Relaxed surfaces of HgI3Sb3Ge20 (Pm-3n)

Miller indices refer to the conventional cell with roughly a = 10.8 Å. A slab's termination, or an adsorbate's site, needn't be the most stable one. Unless it was free, the lattice is the bulk crystal's, which may come from another functional.

A (221) slab (120 Ge, 6 Hg, 18 I and 18 Sb atoms), relaxed in r2SCAN+rVV10 with the first 66 atoms held:
162
Lattice="15.3425 0 0 7.6712 23.0137 0 0 0 25.0246" pbc="T T F"
Ge 8.553 4.351 10.612
Ge 15.342 21.402 10.577
Ge 15.342 15.622 10.652
Ge 2.27 0.624 10.766
I 5.753 1.918 10.85
Sb 9.589 1.918 10.85
Hg 7.671 7.671 10.85
Ge 16.225 10.053 10.756
Sb 5.753 13.425 10.85
I 9.589 13.425 10.85
Ge 14.46 5.29 10.944
Ge 13.073 14.718 10.934
Ge 7.671 22.734 11.048
Ge 6.789 10.992 11.088
Ge 7.671 16.954 11.123
Ge 18.495 13.248 11.35
Ge 4.834 9.562 11.519
Ge 10.508 9.562 11.519
Ge 21.626 18.95 11.494
Ge 2.27 2.977 11.598
Sb 11.507 21.735 11.754
I 19.178 21.735 11.754
Ge 9.941 17.48 11.91
Ge 13.955 1.506 12.014
Ge 12.506 10.894 11.989
Ge 18.179 10.894 11.989
Ge 10.823 7.209 12.158
Ge 15.342 3.503 12.385
Ge 14.46 9.465 12.42
Ge 7.671 20.736 12.46
Ge 5.401 5.738 12.574
Ge 6.789 15.167 12.564
Sb 13.425 7.032 12.658
I 17.26 7.032 12.658
Hg 15.342 12.785 12.658
I 13.425 18.539 12.658
Sb 17.26 18.539 12.658
Ge 9.941 19.832 12.742
Ge 8.553 10.404 12.752
Ge 7.671 4.834 12.856
Ge 16.225 16.106 12.896
Ge 15.342 22.068 12.931
Ge 19.862 18.362 13.158
Ge 9.059 1.051 13.302
Ge 12.506 14.677 13.327
Ge 18.179 14.677 13.327
Ge 5.401 8.091 13.406
Sb 3.836 3.836 13.562
I 11.507 3.836 13.562
Ge 13.073 22.594 13.718
Ge 9.059 6.621 13.822
Ge 10.508 16.008 13.798
Ge 20.177 16.008 13.798
Ge 12.19 12.323 13.966
Ge 7.671 8.617 14.193
Ge 8.553 14.579 14.228
Ge 7.671 2.837 14.268
Ge 17.612 10.852 14.382
Ge 16.225 20.281 14.373
I 1.918 0.639 14.466
Sb 13.425 0.639 14.466
I 5.753 12.146 14.466
Sb 9.589 12.146 14.466
Hg 7.671 17.9 14.466
Ge 5.401 1.933 14.55
Ge 14.46 15.518 14.56
Sb 5.988 3.196 7.023
I 10.063 3.408 6.954
I 13.897 14.7 6.983
Ge 8.554 22.33 6.994
Ge 7.715 6.72 7.143
Ge 7.67 12.559 7.076
Hg 15.411 20.402 7.137
Ge 12.776 3.223 7.157
Ge 6.998 18.23 7.192
Sb 16.512 15.648 7.373
Ge 18.174 22.443 7.518
I 19.857 15.81 7.576
Ge 10.134 15.948 7.598
Ge 12.552 22.213 7.563
Sb 11.647 11.54 7.861
I 9.397 19.791 7.853
Ge 3.612 2.754 8.147
I 18.976 11.377 8.109
Ge 9.792 13.485 8.131
Ge 2.795 0.421 8.333
Ge 12.47 0.866 8.307
Ge 6.549 8.566 8.313
Ge 6.455 0.961 8.384
Ge 6.646 14.348 8.47
Ge 9.595 7.442 8.587
Hg 15.472 2.656 8.71
Sb 17.235 8.62 8.69
Ge 7.931 16.453 8.734
Ge 6.872 4.989 8.807
Ge 7.661 10.726 8.794
Ge 22.097 22.356 8.79
I 13.301 8.205 8.888
Sb 21.124 19.827 9.041
Ge 8.694 0.145 9.103
Ge 9.971 9.854 9.128
Ge 15.504 17.556 9.15
Ge 18.648 20.736 9.265
Ge 12.59 4.428 9.502
Ge 4.418 8.13 9.577
Ge 16.851 14.014 9.57
Ge 13.263 18.531 9.648
Ge 2.863 4.487 9.75
Ge 13.062 21.017 9.686
Sb 11.456 16.586 9.872
Ge 16.495 6.328 10.011
Ge 15.327 12.184 10.045
Ge 12.907 12.378 10.056
Ge 4.905 5.782 10.16
Ge 10.56 5.759 10.162
Ge 16.772 19.397 10.196
Ge 12.195 2.141 10.394
Ge 15.399 9.711 14.724
Ge 22.063 21.211 14.696
Ge 15.383 4.037 14.798
Ge 10.813 0.372 14.95
Ge 14.03 6.121 15.128
Ge 20.066 19.819 15.182
Ge 10.437 19.965 15.197
Ge 14.089 11.688 15.315
Ge 17.874 13.191 15.286
Ge 14.154 19.299 15.28
Sb 3.939 8.907 15.516
Ge 15.478 13.558 15.478
Ge 17.432 6.958 15.573
Ge 12.557 21.147 15.608
Ge 2.317 4.424 15.694
Ge 10.919 17.563 15.689
Ge 17.974 21.133 15.936
Ge 11.983 4.989 16.029
I 10.955 9.176 16.009
Ge 5.408 15.782 16.189
Ge 14.408 2.267 16.289
I 5.746 5.581 16.291
Sb 9.458 5.824 16.391
Ge 15.296 7.847 16.403
I 17.47 17.373 16.358
Ge 10.662 2.331 16.458
Ge 7.723 14.987 16.514
Ge 8.446 20.973 16.514
Ge 8.431 3.329 16.593
Sb 13.46 17.043 16.559
Ge 8.25 8.917 16.68
Ge 21.153 18.203 16.731
Ge 4.563 1.471 16.811
Ge 8.32 11.461 16.808
Ge 1.096 0.779 16.969
Ge 8.816 17.18 16.991
I 11.507 14.295 17.075
Hg 15.659 22.119 17.115
Ge 5.529 11.785 17.178
Sb 19.245 13.964 17.47
Ge 2.724 2.827 17.744
Ge 12.572 3.211 17.739
Ge 13.081 22.321 17.799
Ge 7.67 19.074 18.155
Ge 7.545 13.211 18.253

A (110) slab (80 Ge, 4 Hg, 12 I and 12 Sb atoms), relaxed in r2SCAN+rVV10 with the first 40 atoms held:
108
Lattice="10.8488 0 0 0 15.3425 0 0 0 28.939" pbc="T T F"
Ge 2.214 0.882 11.858
Ge 8.635 0.882 11.858
Ge 3.21 6.789 11.858
Ge 7.639 6.789 11.858
Ge 5.424 3.152 12.363
Ge 0 4.519 12.363
Sb 0 1.918 12.893
Sb 5.424 5.753 12.893
I 5.424 9.589 12.893
I 0 13.425 12.893
Ge 1.248 9.941 13.246
Ge 9.601 9.941 13.246
Ge 4.177 13.073 13.246
Ge 6.672 13.073 13.246
Ge 3.418 0 13.812
Ge 7.43 0 13.812
Ge 2.006 7.671 13.812
Ge 8.843 7.671 13.812
Ge 5.424 1.388 14.128
Ge 0 6.283 14.128
I 2.712 3.836 14.811
I 8.137 3.836 14.811
Sb 2.712 11.507 14.811
Sb 8.137 11.507 14.811
Ge 0 1.388 15.495
Ge 5.424 6.283 15.495
Ge 2.006 0 15.81
Ge 8.843 0 15.81
Ge 3.418 7.671 15.81
Ge 7.43 7.671 15.81
Ge 4.177 9.941 16.377
Ge 6.672 9.941 16.377
Ge 1.248 13.073 16.377
Ge 9.601 13.073 16.377
Sb 5.424 1.918 16.729
Sb 0 5.753 16.729
I 0 9.589 16.729
I 5.424 13.425 16.729
Ge 0 3.152 17.259
Ge 5.424 4.519 17.259
Sb 2.712 3.836 6.973
Sb 8.137 3.836 6.973
I 0 2.11 7.224
I 5.424 5.561 7.224
I 2.712 11.507 7.204
I 8.137 11.507 7.204
Ge 0 9.441 7.542
Ge 5.424 13.573 7.542
Ge 1.556 7.815 8.597
Ge 9.293 7.815 8.597
Sb 5.424 9.521 8.619
Sb 0 13.493 8.619
Ge 3.869 15.199 8.597
Ge 6.98 15.199 8.597
Ge 4.162 2.332 8.68
Ge 6.686 2.332 8.68
Ge 1.262 5.339 8.68
Ge 9.587 5.339 8.68
Ge 0 10.962 9.567
Ge 5.424 12.052 9.567
Ge 3.34 8.614 10.145
Ge 7.509 8.614 10.145
Ge 2.085 14.399 10.145
Ge 8.764 14.399 10.145
Ge 3.421 2.842 10.972
Ge 7.428 2.842 10.972
Ge 2.003 4.829 10.972
Ge 8.845 4.829 10.972
Hg 0 7.713 11.036
Ge 2.003 10.521 10.98
Ge 8.846 10.521 10.98
Ge 3.422 12.493 10.98
Ge 7.427 12.493 10.98
Hg 5.424 15.3 11.036
Ge 3.211 0.897 17.768
Ge 7.638 0.897 17.768
Ge 2.213 6.774 17.768
Ge 8.635 6.774 17.768
Hg 5.424 7.751 18.477
Hg 0 15.262 18.477
Ge 3.457 10.552 18.637
Ge 7.392 10.552 18.637
Ge 1.967 12.462 18.637
Ge 8.882 12.462 18.637
Ge 2.01 2.844 18.685
Ge 8.839 2.844 18.685
Ge 3.415 4.827 18.685
Ge 7.434 4.827 18.685
Ge 2.124 8.636 19.421
Ge 8.724 8.636 19.421
Ge 3.3 14.378 19.421
Ge 7.549 14.378 19.421
Ge 5.424 11.022 20.104
Ge 0 11.992 20.104
I 5.424 2.055 20.641
I 0 5.616 20.641
Ge 1.193 2.178 20.898
Ge 9.656 2.178 20.898
Ge 4.231 5.493 20.898
Ge 6.617 5.493 20.898
Sb 0 9.371 20.911
Sb 5.424 13.642 20.911
Ge 3.944 7.914 21.08
Ge 6.905 7.914 21.08
Ge 1.481 15.1 21.08
Ge 9.368 15.1 21.08
Ge 5.424 9.557 22.222
Ge 0 13.457 22.222

A (320) slab (160 Ge, 8 Hg, 24 I and 24 Sb atoms), relaxed in r2SCAN+rVV10 with the first 82 atoms held:
216
Lattice="10.8488 0 0 0 39.1157 0 0 0 26.1135" pbc="T T F"
Ge 0 4.039 10.907
Ge 2.006 5.461 10.87
Ge 8.843 5.461 10.87
I 2.712 1.504 11.097
I 8.137 1.504 11.097
I 0 11.283 11.097
Hg 0 21.062 11.097
I 0 30.841 11.097
Ge 2.006 36.663 11.324
Ge 8.843 36.663 11.324
Ge 0 38.086 11.287
Ge 4.177 10.869 11.373
Ge 6.672 10.869 11.373
Ge 1.248 34.326 11.435
Ge 9.601 34.326 11.435
Ge 5.424 16.359 11.572
Ge 2.214 27.893 11.563
Ge 8.635 27.893 11.563
Ge 2.006 23.844 11.653
Ge 8.843 23.844 11.653
Sb 0 15.045 11.849
Ge 0 17.699 11.84
Ge 3.21 20.024 11.789
Ge 7.639 20.024 11.789
I 5.424 34.602 11.849
Ge 3.418 25.803 12.045
Ge 7.43 25.803 12.045
Ge 5.424 3.771 12.247
Ge 3.418 12.984 12.374
Ge 7.43 12.984 12.374
Sb 2.712 9.027 12.601
Sb 8.137 9.027 12.601
Sb 5.424 18.806 12.601
Hg 5.424 28.585 12.601
Sb 5.424 38.364 12.601
Ge 3.418 5.07 12.829
Ge 7.43 5.07 12.829
Ge 5.424 14.283 12.956
Ge 3.418 31.366 13.158
Ge 7.43 31.366 13.158
Ge 0 0.354 13.363
Sb 0 3.009 13.354
I 5.424 22.567 13.354
Ge 3.21 37.145 13.414
Ge 7.639 37.145 13.414
Ge 2.006 33.325 13.55
Ge 8.843 33.325 13.55
Ge 5.424 1.695 13.631
Ge 2.214 29.277 13.64
Ge 8.635 29.277 13.64
Ge 4.177 7.184 13.83
Ge 6.672 7.184 13.83
Ge 1.248 22.843 13.768
Ge 9.601 22.843 13.768
Ge 0 19.083 13.916
Ge 2.006 20.506 13.879
Ge 8.843 20.506 13.879
I 0 6.77 14.106
I 2.712 16.549 14.106
I 8.137 16.549 14.106
I 0 26.328 14.106
Hg 0 36.107 14.106
Ge 2.006 12.592 14.333
Ge 8.843 12.592 14.333
Ge 0 14.015 14.296
Ge 1.248 10.255 14.444
Ge 9.601 10.255 14.444
Ge 4.177 25.914 14.382
Ge 6.672 25.914 14.382
Ge 2.214 3.821 14.572
Ge 8.635 3.821 14.572
Ge 5.424 31.403 14.58
Ge 2.006 38.889 14.662
Ge 8.843 38.889 14.662
Ge 0 32.744 14.849
Ge 3.21 35.069 14.798
Ge 7.639 35.069 14.798
I 5.424 10.531 14.858
Sb 0 30.089 14.858
Ge 3.418 1.732 15.054
Ge 7.43 1.732 15.054
Ge 5.424 18.815 15.256
Ge 0 9.268 6.933
Sb 0 12.105 7.14
Ge 1.964 3.393 7.215
Ge 8.885 3.393 7.215
Ge 1.322 31.991 7.255
Ge 9.527 31.991 7.255
Ge 5.424 11.463 7.43
Ge 2.101 38.211 7.419
Ge 8.747 38.211 7.419
I 5.424 31.409 7.48
Ge 3.932 16.381 7.6
Ge 6.917 16.381 7.6
I 3.415 26.164 7.684
I 7.434 26.164 7.684
Ge 0 27.91 7.702
Hg 0 6.105 7.759
Ge 0 23.518 7.928
Ge 3.029 1.323 8.001
Ge 7.82 1.323 8.001
Hg 5.424 14.02 8.009
I 5.424 18.667 7.979
Ge 4.052 7.1 8.092
Ge 6.797 7.1 8.092
I 0 15.832 8.128
I 0 35.418 8.161
Ge 1.561 29.752 8.285
Ge 9.288 29.752 8.285
Ge 1.216 19.28 8.368
Ge 9.633 19.28 8.368
Ge 2.115 8.845 8.494
Ge 8.734 8.845 8.494
Ge 5.424 1.265 8.566
Ge 0 2.795 8.698
Ge 1.51 21.684 8.747
Ge 9.338 21.684 8.747
Sb 0 0.018 8.832
Ge 3.217 4.83 8.806
Ge 7.631 4.83 8.806
Ge 3.549 10.807 9.011
Ge 7.3 10.807 9.011
Ge 1.733 12.437 9.103
Ge 9.116 12.437 9.103
Sb 5.424 23.31 9.189
Ge 5.424 27.519 9.192
Ge 4.202 34.903 9.166
Ge 6.647 34.903 9.166
Ge 3.342 37.19 9.346
Ge 7.507 37.19 9.346
Sb 2.514 32.912 9.522
Sb 8.335 32.912 9.522
Sb 5.424 3.633 9.661
Ge 3.456 29.107 9.776
Ge 7.393 29.107 9.776
Ge 5.424 38.354 9.961
Ge 3.46 16.33 10.062
Ge 7.389 16.33 10.062
Ge 0 24.43 10.303
Sb 0 27.096 10.282
I 5.424 7.492 10.446
Ge 3.315 22.141 10.435
Ge 7.533 22.141 10.435
Ge 2.002 18.27 10.491
Ge 8.847 18.27 10.491
Ge 1.288 7.82 10.632
Ge 9.561 7.82 10.632
Ge 2.233 14.297 10.66
Ge 8.616 14.297 10.66
Ge 5.424 25.564 10.674
Ge 4.179 31.219 10.801
Ge 6.67 31.219 10.801
Ge 3.369 28.034 15.379
Ge 7.48 28.034 15.379
Hg 5.424 4.493 15.589
Sb 5.424 14.328 15.571
Sb 2.535 24.183 15.762
Sb 8.314 24.183 15.762
Sb 5.424 33.908 15.831
Ge 3.325 19.951 15.85
Ge 7.523 19.951 15.85
Ge 4.212 22.224 15.996
Ge 6.637 22.224 15.996
Ge 5.424 29.34 16.007
Ge 3.403 7.267 16.16
Ge 7.446 7.267 16.16
I 5.424 37.611 16.203
Ge 3.157 13.199 16.433
Ge 7.691 13.199 16.433
Sb 0 18.035 16.379
Ge 1.888 9.156 16.545
Ge 8.96 9.156 16.545
Ge 0 15.258 16.516
Ge 2.105 5.228 16.61
Ge 8.744 5.228 16.61
Ge 5.424 16.748 16.616
Ge 1.369 26.843 16.657
Ge 9.48 26.843 16.657
Ge 1.825 35.589 16.777
Ge 9.023 35.589 16.777
Ge 1.222 37.991 16.769
Ge 9.626 37.991 16.769
Ge 3.645 10.829 17.099
Ge 7.203 10.829 17.099
I 0 21.946 17.137
Ge 3.03 16.725 17.179
Ge 7.818 16.725 17.179
I 0 2.235 17.346
Ge 0 29.112 17.343
Ge 0 33.805 17.252
Ge 4.161 1.583 17.439
Ge 6.688 1.583 17.439
Hg 0 11.956 17.46
I 2.823 31.69 17.491
I 8.026 31.69 17.491
Ge 5.424 7.39 17.646
Ge 2.113 18.953 17.796
Ge 8.736 18.953 17.796
Ge 2.667 29.052 17.819
Ge 8.182 29.052 17.819
Ge 3.841 4.025 17.969
Ge 7.008 4.025 17.969
Ge 1.95 14.684 18.017
Ge 8.898 14.684 18.017
Sb 0 5.871 18.158
Ge 0 8.667 18.178
Ge 3.719 36.397 18.154
Ge 7.13 36.397 18.154
I 5.424 26.299 18.372
Hg 5.424 19.642 18.607
Sb 5.424 29.079 18.687
Ge 5.424 34.594 18.652
Sb 5.424 9.851 18.831
Sb 2.658 38.88 18.823
Sb 8.191 38.88 18.823
Ge 5.424 5.401 19.27

A (320) slab (160 Ge, 8 Hg, 24 I and 24 Sb atoms), relaxed in r2SCAN+rVV10 with the first 82 atoms held:
216
Lattice="10.8488 0 0 0 39.1157 0 0 0 26.1135" pbc="T T F"
Ge 0 4.039 10.907
Ge 2.006 5.461 10.87
Ge 8.843 5.461 10.87
I 2.712 1.504 11.097
I 8.137 1.504 11.097
I 0 11.283 11.097
Hg 0 21.062 11.097
I 0 30.841 11.097
Ge 2.006 36.663 11.324
Ge 8.843 36.663 11.324
Ge 0 38.086 11.287
Ge 4.177 10.869 11.373
Ge 6.672 10.869 11.373
Ge 1.248 34.326 11.435
Ge 9.601 34.326 11.435
Ge 5.424 16.359 11.572
Ge 2.214 27.893 11.563
Ge 8.635 27.893 11.563
Ge 2.006 23.844 11.653
Ge 8.843 23.844 11.653
Sb 0 15.045 11.849
Ge 0 17.699 11.84
Ge 3.21 20.024 11.789
Ge 7.639 20.024 11.789
I 5.424 34.602 11.849
Ge 3.418 25.803 12.045
Ge 7.43 25.803 12.045
Ge 5.424 3.771 12.247
Ge 3.418 12.984 12.374
Ge 7.43 12.984 12.374
Sb 2.712 9.027 12.601
Sb 8.137 9.027 12.601
Sb 5.424 18.806 12.601
Hg 5.424 28.585 12.601
Sb 5.424 38.364 12.601
Ge 3.418 5.07 12.829
Ge 7.43 5.07 12.829
Ge 5.424 14.283 12.956
Ge 3.418 31.366 13.158
Ge 7.43 31.366 13.158
Ge 0 0.354 13.363
Sb 0 3.009 13.354
I 5.424 22.567 13.354
Ge 3.21 37.145 13.414
Ge 7.639 37.145 13.414
Ge 2.006 33.325 13.55
Ge 8.843 33.325 13.55
Ge 5.424 1.695 13.631
Ge 2.214 29.277 13.64
Ge 8.635 29.277 13.64
Ge 4.177 7.184 13.83
Ge 6.672 7.184 13.83
Ge 1.248 22.843 13.768
Ge 9.601 22.843 13.768
Ge 0 19.083 13.916
Ge 2.006 20.506 13.879
Ge 8.843 20.506 13.879
I 0 6.77 14.106
I 2.712 16.549 14.106
I 8.137 16.549 14.106
I 0 26.328 14.106
Hg 0 36.107 14.106
Ge 2.006 12.592 14.333
Ge 8.843 12.592 14.333
Ge 0 14.015 14.296
Ge 1.248 10.255 14.444
Ge 9.601 10.255 14.444
Ge 4.177 25.914 14.382
Ge 6.672 25.914 14.382
Ge 2.214 3.821 14.572
Ge 8.635 3.821 14.572
Ge 5.424 31.403 14.58
Ge 2.006 38.889 14.662
Ge 8.843 38.889 14.662
Ge 0 32.744 14.849
Ge 3.21 35.069 14.798
Ge 7.639 35.069 14.798
I 5.424 10.531 14.858
Sb 0 30.089 14.858
Ge 3.418 1.732 15.054
Ge 7.43 1.732 15.054
Ge 5.424 18.815 15.256
Ge 0 9.269 6.927
Sb 0 12.105 7.139
Ge 1.962 3.396 7.218
Ge 8.887 3.396 7.218
Ge 1.355 31.998 7.27
Ge 9.494 31.998 7.27
Ge 5.424 11.495 7.435
I 5.424 31.738 7.352
Ge 2.099 38.216 7.417
Ge 8.749 38.216 7.417
Ge 3.934 16.444 7.604
Ge 6.915 16.444 7.604
I 3.402 26.132 7.692
I 7.446 26.132 7.692
Ge 0 27.929 7.736
Hg 0 6.103 7.75
Ge 0 23.525 7.922
Ge 3.025 1.326 8.001
Ge 7.823 1.326 8.001
Hg 5.424 14.058 8.02
I 5.424 18.72 8.048
Ge 4.052 7.1 8.088
Ge 6.797 7.1 8.088
I 0 15.819 8.122
I 0 35.391 8.142
Ge 1.558 29.753 8.334
Ge 9.291 29.753 8.334
Ge 1.215 19.267 8.367
Ge 9.634 19.267 8.367
Ge 2.115 8.845 8.491
Ge 8.734 8.845 8.491
Ge 5.424 1.267 8.561
Ge 0 2.794 8.701
Ge 1.506 21.682 8.728
Ge 9.342 21.682 8.728
Sb 0 0.018 8.834
Ge 3.218 4.83 8.807
Ge 7.631 4.83 8.807
Ge 3.55 10.809 9.01
Ge 7.299 10.809 9.01
Ge 1.732 12.436 9.102
Ge 9.117 12.436 9.102
Sb 5.424 23.311 9.169
Ge 5.424 27.493 9.19
Ge 4.209 34.913 9.152
Ge 6.64 34.913 9.152
Ge 3.338 37.196 9.342
Ge 7.511 37.196 9.342
Sb 2.535 32.927 9.535
Sb 8.314 32.927 9.535
Sb 5.424 3.634 9.66
Ge 3.47 29.095 9.787
Ge 7.379 29.095 9.787
Ge 5.424 38.356 9.958
Ge 3.459 16.327 10.064
Ge 7.39 16.327 10.064
Ge 0 24.422 10.304
Sb 0 27.086 10.297
I 5.424 7.492 10.443
Ge 3.308 22.141 10.431
Ge 7.54 22.141 10.431
Ge 2.004 18.265 10.495
Ge 8.845 18.265 10.495
Ge 1.288 7.821 10.631
Ge 9.561 7.821 10.631
Ge 2.232 14.294 10.659
Ge 8.617 14.294 10.659
Ge 5.424 25.549 10.685
Ge 4.18 31.215 10.807
Ge 6.669 31.215 10.807
Ge 3.361 28.024 15.374
Ge 7.488 28.024 15.374
Hg 5.424 4.493 15.584
Sb 5.424 14.332 15.572
Ge 3.342 19.981 15.849
Ge 7.507 19.981 15.849
Sb 2.493 24.231 15.754
Sb 8.355 24.231 15.754
Sb 5.424 33.899 15.824
Ge 5.424 29.314 15.935
Ge 4.203 22.272 15.989
Ge 6.645 22.272 15.989
Ge 3.401 7.272 16.159
Ge 7.447 7.272 16.159
I 5.424 37.612 16.195
Ge 3.156 13.205 16.432
Ge 7.693 13.205 16.432
Sb 0 18.043 16.374
Ge 1.886 9.159 16.547
Ge 8.963 9.159 16.547
Ge 0 15.268 16.509
Ge 2.105 5.23 16.608
Ge 8.743 5.23 16.608
Ge 5.424 16.752 16.621
Ge 1.821 35.58 16.774
Ge 9.027 35.58 16.774
Ge 1.224 37.989 16.773
Ge 9.625 37.989 16.773
Ge 1.296 26.947 16.992
Ge 9.553 26.947 16.992
Ge 3.644 10.834 17.099
Ge 7.205 10.834 17.099
I 0 21.914 17.122
Ge 3.028 16.735 17.176
Ge 7.82 16.735 17.176
Ge 0 33.794 17.248
I 0 2.223 17.323
Ge 4.162 1.585 17.438
Ge 6.686 1.585 17.438
Hg 0 11.968 17.475
Ge 0 29.389 17.452
I 2.816 31.555 17.505
I 8.033 31.555 17.505
Ge 5.424 7.395 17.645
Ge 2.114 18.968 17.78
Ge 8.734 18.968 17.78
Ge 2.702 28.832 17.824
Ge 8.146 28.832 17.824
Ge 3.844 4.027 17.971
Ge 7.004 4.027 17.971
Ge 1.947 14.692 18.013
Ge 8.902 14.692 18.013
Ge 3.726 36.395 18.143
Ge 7.123 36.395 18.143
Sb 0 5.874 18.156
Ge 0 8.673 18.187
I 5.424 26.209 18.305
Hg 5.424 19.715 18.609
Sb 5.424 29.002 18.613
Ge 5.424 34.578 18.638
Sb 5.424 9.856 18.83
Sb 2.667 38.875 18.825
Sb 8.182 38.875 18.825
Ge 5.424 5.407 19.274

A (100) slab (40 Ge, 2 Hg, 6 I and 6 Sb atoms), relaxed in r2SCAN+rVV10 with the first 21 atoms held:
54
Lattice="10.8488 0 0 0 10.8488 0 0 0 23.8811" pbc="T T F"
Ge 3.21 0 10.069
Ge 7.639 0 10.069
Hg 0 0 11.317
I 5.424 2.712 11.317
Ge 1.248 3.21 11.317
Ge 9.601 3.21 11.317
Sb 2.712 5.424 11.317
Sb 8.137 5.424 11.317
Ge 1.248 7.639 11.317
Ge 9.601 7.639 11.317
I 5.424 8.137 11.317
Ge 3.21 0 12.564
Ge 7.639 0 12.564
Ge 2.006 2.006 13.323
Ge 8.843 2.006 13.323
Ge 2.006 8.843 13.323
Ge 8.843 8.843 13.323
Ge 4.177 5.424 13.531
Ge 6.672 5.424 13.531
Sb 5.424 0 14.029
I 0 5.424 14.029
Ge 5.424 2.153 6.905
Ge 5.424 8.696 6.905
Ge 0 1.302 7.67
Ge 0 9.547 7.67
Ge 3.778 3.119 8.445
Ge 7.07 3.119 8.445
Ge 3.778 7.73 8.445
Ge 7.07 7.73 8.445
Sb 5.424 0 8.54
I 0 5.424 8.494
Ge 4.193 5.424 9.16
Ge 6.656 5.424 9.16
Ge 1.83 1.919 9.292
Ge 9.019 1.919 9.292
Ge 1.83 8.929 9.292
Ge 9.019 8.929 9.292
Ge 0 1.253 14.588
Ge 0 9.596 14.588
Ge 3.586 3.323 14.683
Ge 7.263 3.323 14.683
Ge 3.586 7.526 14.683
Ge 7.263 7.526 14.683
Ge 5.424 2.004 15.922
Ge 5.424 8.845 15.922
Ge 1.805 4.163 16.136
Ge 9.043 4.163 16.136
Ge 1.805 6.686 16.136
Ge 9.043 6.686 16.136
I 2.681 0 16.826
I 8.167 0 16.826
Hg 5.424 5.424 16.933
Sb 0 2.371 17.034
Sb 0 8.478 17.034
